Relaxed structures from a DFT study of F at the coincidence interface of Rh(111) with bcc Ta(110)

They can include metastable forms and reference structures, such as a clean host or a free molecule. Learned potentials proposed many of the starting structures, and made any amorphous part.

A periodic cell (FRh84Ta40), relaxed in r2SCAN with the first 22 atoms held:
125
Lattice="-4.0309 6.9817 0 -6.7181 -6.9817 0 -1.6862 0.5122 24.852" pbc="T T T"
Ta -6.962 -2.056 20.617
Ta -7.423 0.761 20.642
Ta -2.049 0.761 20.642
Ta -5.618 4.926 20.617
Ta -9.33 -3.496 20.652
Ta -9.821 -0.754 20.651
Ta -4.446 -0.754 20.651
Ta -10.343 2.073 20.652
Ta -4.969 2.073 20.652
Ta -7.986 3.486 20.652
Rh -5.959 -2.443 22.842
Rh -4.616 4.539 22.842
Rh -7.479 -4.71 22.873
Rh -8.701 -2.368 22.888
Rh -7.414 -0.171 22.936
Rh -8.74 2.199 22.877
Rh -3.366 2.199 22.877
Rh -6.136 2.272 22.873
Rh -7.358 4.614 22.888
Rh -6.07 6.811 22.936
Rh -10.134 -0.016 22.974
Rh -4.759 -0.016 22.974
Rh -7.07 -6.046 0.285
Rh -8.383 -3.717 0.285
Rh -5.707 -3.691 0.26
Rh -9.747 -1.388 0.291
Rh -7.09 -1.356 0.304
Rh -4.371 -1.388 0.291
Rh -1.715 -1.356 0.305
Rh -5.726 0.936 0.288
Rh -8.428 0.985 0.305
Rh -3.053 0.986 0.308
Rh -7.039 3.264 0.288
Rh -4.363 3.29 0.262
Rh -7.061 -4.472 2.462
Rh -8.413 -2.15 2.473
Rh -5.727 -2.147 2.47
Rh -3.037 -2.149 2.474
Rh -9.76 0.179 2.47
Rh -7.075 0.185 2.47
Rh -4.385 0.18 2.472
Rh -1.699 0.186 2.474
Rh -8.409 2.52 2.466
Rh -5.717 2.51 2.467
Rh -3.033 2.52 2.471
Rh -4.382 4.835 2.473
Rh -5.727 -5.246 4.647
Rh -7.071 1.736 4.649
Rh -7.072 -2.922 4.659
Rh -4.384 -2.924 4.66
Rh -8.415 -0.592 4.657
Rh -5.728 -0.593 4.652
Rh -3.037 -0.592 4.657
Rh -4.382 1.738 4.653
Rh -1.691 1.739 4.653
Rh -5.726 4.06 4.66
Rh -3.038 4.061 4.662
Rh -4.382 6.391 4.661
Rh -7.074 -6.016 6.847
Rh -5.737 -3.702 6.838
Rh -7.069 -1.37 6.836
Rh -4.38 -1.364 6.834
Rh -8.421 0.965 6.839
Rh -5.729 0.966 6.825
Rh -3.035 0.965 6.839
Rh -7.08 3.291 6.845
Rh -4.386 3.28 6.846
Rh -5.72 5.612 6.841
Rh -8.426 -3.689 6.854
Rh -9.756 -1.363 6.85
Rh -7.102 -4.443 9.033
Rh -5.714 -2.171 9.002
Rh -8.408 -2.111 9.042
Rh -3.039 -2.128 9.014
Rh -7.068 0.186 8.98
Rh -4.398 0.22 8.995
Rh -1.672 0.175 9.014
Rh -8.442 2.514 9.044
Rh -5.76 2.525 9.023
Rh -4.364 4.814 9.016
Rh -9.77 0.207 9.051
Rh -3.053 2.509 9.055
Rh -5.692 -0.624 11.105
Rh -3.04 -0.528 11.172
Rh -4.359 6.322 11.224
Rh -9.669 -2.943 11.287
Rh -7.067 -2.857 11.327
Rh -4.32 -2.925 11.307
Rh -8.392 -0.495 11.262
Rh -7.117 1.727 11.255
Rh -1.75 1.681 11.307
Rh -9.864 1.788 11.329
Rh -5.714 4.085 11.287
Rh -4.466 1.766 11.354
Ta -6.312 0.146 13.39
Ta -6.706 5.407 13.43
Ta -7.818 -4.175 13.54
Ta -5.47 -2.767 13.531
Ta -4.066 4.157 13.54
Ta -8.442 -1.472 13.558
Ta -11.302 0.077 13.559
Ta -8.914 1.416 13.584
Ta -3.44 1.351 13.567
Ta -6.464 2.773 13.552
F -4.482 -0.665 13.873
Ta -9.318 -3.505 15.929
Ta -6.918 -2.09 15.938
Ta -9.857 -0.698 15.947
Ta -7.442 0.706 15.938
Ta -7.975 3.497 15.929
Ta -5.529 4.864 15.937
Ta -6.351 -4.868 15.957
Ta -4.474 -0.704 16.042
Ta -2.027 0.685 15.952
Ta -4.999 2.082 15.957
Ta -7.821 -4.193 18.287
Ta -5.428 -2.773 18.267
Ta -8.383 -1.387 18.282
Ta -2.992 -1.405 18.307
Ta -11.318 -0.007 18.3
Ta -5.96 0.007 18.32
Ta -8.911 1.411 18.286
Ta -3.531 1.385 18.287
Ta -6.478 2.788 18.294
Ta -4.08 4.186 18.264

A periodic cell (FRh84Ta40), relaxed in r2SCAN with the first 22 atoms held:
125
Lattice="-4.0309 6.9817 0 -6.7181 -6.9817 0 -1.6862 0.5122 24.852" pbc="T T T"
Ta -6.962 -2.056 20.617
Ta -7.423 0.761 20.642
Ta -2.049 0.761 20.642
Ta -5.618 4.926 20.617
Ta -9.33 -3.496 20.652
Ta -9.821 -0.754 20.651
Ta -4.446 -0.754 20.651
Ta -10.343 2.073 20.652
Ta -4.969 2.073 20.652
Ta -7.986 3.486 20.652
Rh -5.959 -2.443 22.842
Rh -4.616 4.539 22.842
Rh -7.479 -4.71 22.873
Rh -8.701 -2.368 22.888
Rh -7.414 -0.171 22.936
Rh -8.74 2.199 22.877
Rh -3.366 2.199 22.877
Rh -6.136 2.272 22.873
Rh -7.358 4.614 22.888
Rh -6.07 6.811 22.936
Rh -10.134 -0.016 22.974
Rh -4.759 -0.016 22.974
Rh -7.083 -6.039 0.286
Rh -8.396 -3.711 0.288
Rh -5.719 -3.685 0.263
Rh -9.757 -1.382 0.291
Rh -7.101 -1.351 0.303
Rh -4.382 -1.381 0.293
Rh -1.727 -1.351 0.303
Rh -5.739 0.942 0.288
Rh -8.441 0.991 0.305
Rh -3.067 0.992 0.305
Rh -7.052 3.27 0.288
Rh -4.375 3.297 0.263
Rh -7.082 -4.461 2.467
Rh -8.432 -2.138 2.471
Rh -5.747 -2.135 2.472
Rh -3.056 -2.138 2.472
Rh -9.781 0.192 2.467
Rh -7.095 0.198 2.472
Rh -4.405 0.192 2.473
Rh -1.72 0.198 2.47
Rh -8.428 2.531 2.469
Rh -5.738 2.521 2.468
Rh -3.055 2.53 2.469
Rh -4.403 4.847 2.473
Rh -5.755 -5.23 4.65
Rh -8.444 -0.576 4.65
Rh -7.1 -2.905 4.658
Rh -4.411 -2.906 4.658
Rh -5.755 -0.574 4.657
Rh -3.065 -0.575 4.655
Rh -7.096 1.752 4.658
Rh -4.41 1.753 4.654
Rh -1.722 1.753 4.654
Rh -5.754 4.076 4.66
Rh -3.067 4.075 4.663
Rh -4.41 6.406 4.652
Rh -7.11 -5.998 6.84
Rh -8.458 -3.673 6.845
Rh -5.768 -3.684 6.837
Rh -9.795 -1.342 6.838
Rh -7.107 -1.343 6.835
Rh -4.415 -1.342 6.833
Rh -8.454 0.984 6.84
Rh -5.764 0.987 6.845
Rh -3.075 0.982 6.844
Rh -7.112 3.308 6.845
Rh -4.423 3.298 6.847
Rh -5.757 5.633 6.84
Rh -7.141 -4.426 9.027
Rh -8.462 -2.086 9.015
Rh -5.769 -2.131 8.974
Rh -3.073 -2.09 9.012
Rh -9.822 0.231 9.024
Rh -7.11 0.212 9.02
Rh -4.441 0.226 9.033
Rh -1.727 0.199 9.018
Rh -8.479 2.535 9.043
Rh -5.795 2.557 9.032
Rh -4.412 4.832 9.018
Rh -3.097 2.531 9.057
Rh -4.408 -2.869 11.151
Rh -5.771 -0.62 11.166
Rh -4.412 6.356 11.182
Rh -7.153 -2.849 11.262
Rh -8.481 -0.459 11.252
Rh -3.09 -0.477 11.293
Rh -7.176 1.738 11.293
Rh -1.783 1.721 11.281
Rh -4.517 1.785 11.339
Rh -5.793 4.131 11.311
Rh -3.016 4.072 11.278
Rh -9.889 1.811 11.396
Ta -5.66 -2.617 13.398
Ta -7.8 -4.191 13.543
Ta -2.942 -1.484 13.525
Ta -8.382 -1.439 13.539
Ta -5.935 0.035 13.546
Ta -11.319 0.068 13.527
Ta -6.07 2.638 13.477
Ta -4.042 4.272 13.549
Ta -8.804 1.341 13.587
Ta -3.393 1.34 13.565
F -7.928 3.425 13.905
Ta -9.288 -3.483 15.928
Ta -6.883 -2.096 15.93
Ta -9.827 -0.673 15.92
Ta -4.442 -0.717 15.923
Ta -2.013 0.681 15.932
Ta -5.502 4.87 15.945
Ta -6.329 -4.878 15.957
Ta -7.378 0.684 15.959
Ta -4.93 2.069 15.972
Ta -7.93 3.483 16.055
Ta -7.805 -4.187 18.285
Ta -5.432 -2.784 18.297
Ta -8.373 -1.388 18.275
Ta -2.993 -1.413 18.277
Ta -11.307 -0.001 18.287
Ta -5.926 -0.008 18.305
Ta -8.888 1.416 18.289
Ta -3.498 1.396 18.286
Ta -6.44 2.779 18.323
Ta -4.064 4.19 18.272

A periodic cell (FRh84Ta40), relaxed in r2SCAN with the first 22 atoms held:
125
Lattice="-4.0309 6.9817 0 -6.7181 -6.9817 0 -1.6862 0.5122 24.852" pbc="T T T"
Ta -6.962 -2.056 20.617
Ta -7.423 0.761 20.642
Ta -2.049 0.761 20.642
Ta -5.618 4.926 20.617
Ta -9.33 -3.496 20.652
Ta -9.821 -0.754 20.651
Ta -4.446 -0.754 20.651
Ta -10.343 2.073 20.652
Ta -4.969 2.073 20.652
Ta -7.986 3.486 20.652
Rh -5.959 -2.443 22.842
Rh -4.616 4.539 22.842
Rh -7.479 -4.71 22.873
Rh -8.701 -2.368 22.888
Rh -7.414 -0.171 22.936
Rh -8.74 2.199 22.877
Rh -3.366 2.199 22.877
Rh -6.136 2.272 22.873
Rh -7.358 4.614 22.888
Rh -6.07 6.811 22.936
Rh -10.134 -0.016 22.974
Rh -4.759 -0.016 22.974
Rh -7.043 -6.055 0.286
Rh -8.357 -3.727 0.285
Rh -5.682 -3.7 0.261
Rh -9.722 -1.398 0.29
Rh -7.066 -1.365 0.305
Rh -4.348 -1.398 0.289
Rh -1.691 -1.365 0.306
Rh -5.7 0.926 0.285
Rh -8.4 0.976 0.309
Rh -3.026 0.975 0.309
Rh -7.013 3.256 0.287
Rh -4.337 3.281 0.259
Rh -7.017 -4.49 2.465
Rh -8.369 -2.166 2.47
Rh -5.684 -2.163 2.471
Rh -2.996 -2.165 2.473
Rh -9.716 0.163 2.471
Rh -7.03 0.17 2.474
Rh -4.341 0.163 2.472
Rh -1.657 0.169 2.472
Rh -8.365 2.504 2.469
Rh -5.673 2.492 2.465
Rh -2.992 2.501 2.467
Rh -4.341 4.82 2.467
Rh -2.981 4.036 4.649
Rh -5.667 -5.269 4.65
Rh -7.012 -2.945 4.656
Rh -4.323 -2.942 4.658
Rh -8.352 -0.618 4.657
Rh -5.666 -0.614 4.656
Rh -2.98 -0.615 4.661
Rh -7.009 1.716 4.653
Rh -4.322 1.716 4.655
Rh -1.637 1.714 4.652
Rh -5.665 4.041 4.656
Rh -4.323 6.365 4.657
Rh -6.996 -6.046 6.835
Rh -8.349 -3.725 6.843
Rh -5.656 -3.731 6.837
Rh -9.682 -1.397 6.839
Rh -6.99 -1.402 6.841
Rh -4.311 -1.391 6.85
Rh -8.33 0.93 6.83
Rh -5.648 0.937 6.839
Rh -2.963 0.935 6.847
Rh -7.004 3.265 6.844
Rh -4.31 3.255 6.839
Rh -5.656 5.586 6.84
Rh -7.019 -4.485 9.015
Rh -8.335 -2.17 9.026
Rh -5.63 -2.207 9.016
Rh -2.96 -2.153 9.046
Rh -9.668 0.138 8.998
Rh -6.941 0.128 9.004
Rh -1.575 0.134 9.012
Rh -4.293 0.166 9.041
Rh -8.327 2.48 9.015
Rh -5.662 2.508 9.013
Rh -4.297 4.789 9.006
Rh -2.975 2.475 9.056
Rh -9.689 1.679 11.122
Rh -5.547 -0.726 11.236
Rh -8.267 -0.575 11.192
Rh -2.899 -0.534 11.238
Rh -8.314 -5.309 11.292
Rh -9.588 -2.989 11.325
Rh -6.973 -2.959 11.31
Rh -10.925 -0.7 11.285
Rh -6.985 1.646 11.257
Rh -4.383 1.732 11.295
Rh -5.649 4.058 11.278
Rh -4.231 -3.023 11.379
Ta -8.64 1.299 13.404
Ta -8.229 -3.965 13.499
Ta -3.072 -1.441 13.534
Ta -11.468 0.087 13.535
Ta -5.987 0.059 13.536
Ta -6.485 2.844 13.544
Ta -4.204 4.265 13.534
Ta -5.524 -2.718 13.553
Ta -8.476 -1.348 13.558
Ta -3.554 1.347 13.574
F -6.427 -4.87 13.897
Ta -6.956 -2.06 15.942
Ta -9.912 -0.651 15.941
Ta -4.524 -0.694 15.93
Ta -7.458 0.725 15.929
Ta -5.044 2.113 15.948
Ta -8.008 3.514 15.933
Ta -5.602 4.921 15.925
Ta -9.407 -3.436 15.96
Ta -2.118 0.731 15.961
Ta -6.399 -4.844 16.061
Ta -7.864 -4.168 18.324
Ta -5.455 -2.788 18.268
Ta -8.405 -1.372 18.29
Ta -3.027 -1.381 18.277
Ta -11.34 0.032 18.295
Ta -5.965 0.006 18.289
Ta -8.912 1.415 18.312
Ta -3.561 1.419 18.293
Ta -6.5 2.794 18.284
Ta -4.123 4.212 18.267

A periodic cell (FRh84Ta40), relaxed in r2SCAN with the first 22 atoms held:
125
Lattice="-4.0309 6.9817 0 -6.7181 -6.9817 0 -1.6862 0.5122 24.852" pbc="T T T"
Ta -6.962 -2.056 20.617
Ta -7.423 0.761 20.642
Ta -2.049 0.761 20.642
Ta -5.618 4.926 20.617
Ta -9.33 -3.496 20.652
Ta -9.821 -0.754 20.651
Ta -4.446 -0.754 20.651
Ta -10.343 2.073 20.652
Ta -4.969 2.073 20.652
Ta -7.986 3.486 20.652
Rh -5.959 -2.443 22.842
Rh -4.616 4.539 22.842
Rh -7.479 -4.71 22.873
Rh -8.701 -2.368 22.888
Rh -7.414 -0.171 22.936
Rh -8.74 2.199 22.877
Rh -3.366 2.199 22.877
Rh -6.136 2.272 22.873
Rh -7.358 4.614 22.888
Rh -6.07 6.811 22.936
Rh -10.134 -0.016 22.974
Rh -4.759 -0.016 22.974
Rh -7.04 -6.062 0.285
Rh -8.353 -3.733 0.286
Rh -5.678 -3.707 0.261
Rh -9.718 -1.404 0.29
Rh -7.062 -1.372 0.305
Rh -4.344 -1.406 0.288
Rh -1.688 -1.372 0.306
Rh -5.695 0.919 0.284
Rh -8.396 0.969 0.309
Rh -3.022 0.97 0.308
Rh -7.009 3.249 0.284
Rh -4.334 3.276 0.261
Rh -7.01 -4.5 2.467
Rh -8.363 -2.176 2.472
Rh -5.678 -2.176 2.469
Rh -2.989 -2.177 2.471
Rh -9.709 0.153 2.472
Rh -7.023 0.158 2.47
Rh -4.335 0.152 2.468
Rh -1.65 0.159 2.472
Rh -8.358 2.492 2.469
Rh -5.667 2.481 2.462
Rh -2.984 2.492 2.469
Rh -4.334 4.807 2.471
Rh -4.314 1.697 4.649
Rh -5.656 -5.281 4.657
Rh -7.001 -2.956 4.659
Rh -4.316 -2.958 4.658
Rh -8.341 -0.627 4.658
Rh -5.659 -0.63 4.652
Rh -2.972 -0.631 4.654
Rh -7 1.698 4.652
Rh -1.626 1.701 4.653
Rh -5.66 4.022 4.655
Rh -2.97 4.024 4.657
Rh -4.314 6.353 4.653
Rh -6.982 -6.058 6.834
Rh -8.339 -3.736 6.845
Rh -5.647 -3.744 6.848
Rh -9.67 -1.407 6.837
Rh -6.98 -1.412 6.838
Rh -4.297 -1.413 6.846
Rh -8.324 0.92 6.846
Rh -5.639 0.915 6.84
Rh -2.949 0.912 6.84
Rh -6.997 3.243 6.843
Rh -4.302 3.231 6.832
Rh -5.639 5.563 6.832
Rh -7.001 -4.501 9.027
Rh -8.308 -2.161 9.018
Rh -5.619 -2.212 9.019
Rh -2.943 -2.188 9.028
Rh -6.937 0.118 9.021
Rh -4.283 0.141 9.031
Rh -1.553 0.117 8.985
Rh -9.65 0.151 9.022
Rh -2.958 2.444 9.038
Rh -5.659 2.46 9.002
Rh -4.262 4.761 8.988
Rh -8.337 2.452 9.065
Rh -10.931 -0.722 11.206
Rh -8.268 -0.562 11.234
Rh -2.867 -0.617 11.186
Rh -5.603 3.991 11.196
Rh -9.55 -3.026 11.26
Rh -4.202 -3.022 11.348
Rh -6.977 -2.93 11.276
Rh -5.516 -0.731 11.293
Rh -7.002 1.648 11.329
Rh -1.632 1.616 11.276
Rh -9.766 1.699 11.308
Rh -4.362 1.704 11.274
Ta -7.848 -4.169 13.518
Ta -5.586 -2.804 13.55
Ta -3.518 -1.245 13.472
Ta -11.397 0.089 13.489
Ta -6.116 0.124 13.548
Ta -6.569 2.932 13.5
Ta -3.932 4.068 13.457
Ta -8.428 -1.422 13.55
Ta -8.872 1.39 13.568
Ta -3.51 1.395 13.564
F -5.66 5.083 13.922
Ta -6.384 -4.891 15.933
Ta -9.346 -3.477 15.938
Ta -6.953 -2.078 15.935
Ta -9.89 -0.684 15.928
Ta -7.481 0.737 15.947
Ta -5.056 2.144 15.937
Ta -8.052 3.539 15.939
Ta -4.573 -0.637 15.969
Ta -2.103 0.73 15.954
Ta -5.615 4.903 16.067
Ta -7.834 -4.189 18.28
Ta -5.46 -2.77 18.274
Ta -8.401 -1.388 18.278
Ta -3.048 -1.372 18.318
Ta -11.344 -0.005 18.291
Ta -5.983 0.026 18.298
Ta -8.929 1.415 18.28
Ta -3.555 1.426 18.296
Ta -6.502 2.819 18.286
Ta -4.092 4.197 18.302

A periodic cell (FRh83Ta40), relaxed in r2SCAN with the first 22 atoms held:
124
Lattice="-4.0309 6.9817 0 -6.7181 -6.9817 0 -1.6862 0.5122 24.852" pbc="T T T"
Ta -6.962 -2.056 20.617
Ta -7.423 0.761 20.642
Ta -2.049 0.761 20.642
Ta -5.618 4.926 20.617
Ta -9.33 -3.496 20.652
Ta -9.821 -0.754 20.651
Ta -4.446 -0.754 20.651
Ta -10.343 2.073 20.652
Ta -4.969 2.073 20.652
Ta -7.986 3.486 20.652
Rh -5.959 -2.443 22.842
Rh -4.616 4.539 22.842
Rh -7.479 -4.71 22.873
Rh -8.701 -2.368 22.888
Rh -7.414 -0.171 22.936
Rh -8.74 2.199 22.877
Rh -3.366 2.199 22.877
Rh -6.136 2.272 22.873
Rh -7.358 4.614 22.888
Rh -6.07 6.811 22.936
Rh -10.134 -0.016 22.974
Rh -4.759 -0.016 22.974
Rh -7.066 -6.046 0.297
Rh -8.38 -3.718 0.298
Rh -5.703 -3.693 0.272
Rh -9.743 -1.388 0.3
Rh -7.087 -1.357 0.314
Rh -4.368 -1.388 0.301
Rh -1.711 -1.358 0.315
Rh -5.723 0.935 0.299
Rh -8.424 0.983 0.318
Rh -3.05 0.983 0.321
Rh -7.036 3.263 0.299
Rh -4.359 3.289 0.272
Rh -7.055 -4.474 2.482
Rh -8.406 -2.151 2.489
Rh -3.031 -2.151 2.491
Rh -5.719 -2.149 2.487
Rh -9.754 0.177 2.488
Rh -7.067 0.184 2.493
Rh -4.378 0.18 2.494
Rh -1.693 0.184 2.491
Rh -8.402 2.515 2.488
Rh -5.711 2.505 2.488
Rh -3.029 2.517 2.491
Rh -4.377 4.832 2.49
Rh -5.72 -5.247 4.674
Rh -7.064 -2.924 4.682
Rh -4.375 -2.923 4.682
Rh -8.408 -0.597 4.682
Rh -5.718 -0.596 4.677
Rh -3.028 -0.595 4.682
Rh -7.066 1.731 4.688
Rh -4.37 1.737 4.694
Rh -1.683 1.735 4.678
Rh -5.719 4.057 4.681
Rh -3.03 4.06 4.684
Rh -4.374 6.386 4.685
Rh -7.06 -6.021 6.875
Rh -8.413 -3.693 6.881
Rh -5.722 -3.708 6.872
Rh -9.749 -1.366 6.888
Rh -7.06 -1.374 6.871
Rh -4.37 -1.368 6.871
Rh -8.411 0.956 6.877
Rh -5.717 0.96 6.867
Rh -3.021 0.956 6.875
Rh -7.068 3.287 6.874
Rh -4.377 3.287 6.879
Rh -5.711 5.609 6.874
Rh -5.698 -2.176 9.034
Rh -7.031 0.172 9.032
Rh -5.739 2.527 9.048
Rh -7.089 -4.465 9.062
Rh -8.417 -2.112 9.087
Rh -3.015 -2.118 9.067
Rh -9.763 0.19 9.099
Rh -4.379 0.199 9.055
Rh -1.651 0.153 9.068
Rh -8.423 2.501 9.082
Rh -3.048 2.501 9.073
Rh -4.357 4.835 9.075
Rh -5.672 -0.661 11.232
Rh -9.609 -3.058 11.349
Rh -7.042 -2.873 11.331
Rh -4.305 -2.946 11.342
Rh -8.347 -0.496 11.268
Rh -3.007 -0.524 11.26
Rh -7.097 1.706 11.315
Rh -1.716 1.663 11.264
Rh -9.855 1.754 11.339
Rh -5.754 4.057 11.297
Rh -4.47 1.75 11.352
F -4.113 5.875 11.945
Ta -7.802 -4.182 13.535
Ta -11.371 0.094 13.46
Ta -5.454 -2.752 13.566
Ta -8.318 -1.457 13.561
Ta -3.013 -1.443 13.562
Ta -5.971 0.084 13.557
Ta -8.842 1.372 13.566
Ta -3.449 1.369 13.574
Ta -6.465 2.824 13.557
Ta -4.099 4.195 13.554
Ta -6.341 -4.883 15.929
Ta -9.319 -3.481 15.91
Ta -6.897 -2.09 15.925
Ta -9.871 -0.679 15.863
Ta -4.478 -0.685 15.923
Ta -7.424 0.706 15.925
Ta -2.036 0.706 15.922
Ta -4.99 2.107 15.934
Ta -7.975 3.508 15.925
Ta -5.55 4.895 15.913
Ta -7.819 -4.188 18.275
Ta -5.432 -2.782 18.26
Ta -8.384 -1.386 18.262
Ta -3.003 -1.388 18.272
Ta -11.317 0.006 18.276
Ta -5.946 0.008 18.288
Ta -8.903 1.41 18.273
Ta -3.525 1.411 18.275
Ta -6.475 2.795 18.281
Ta -4.087 4.199 18.251
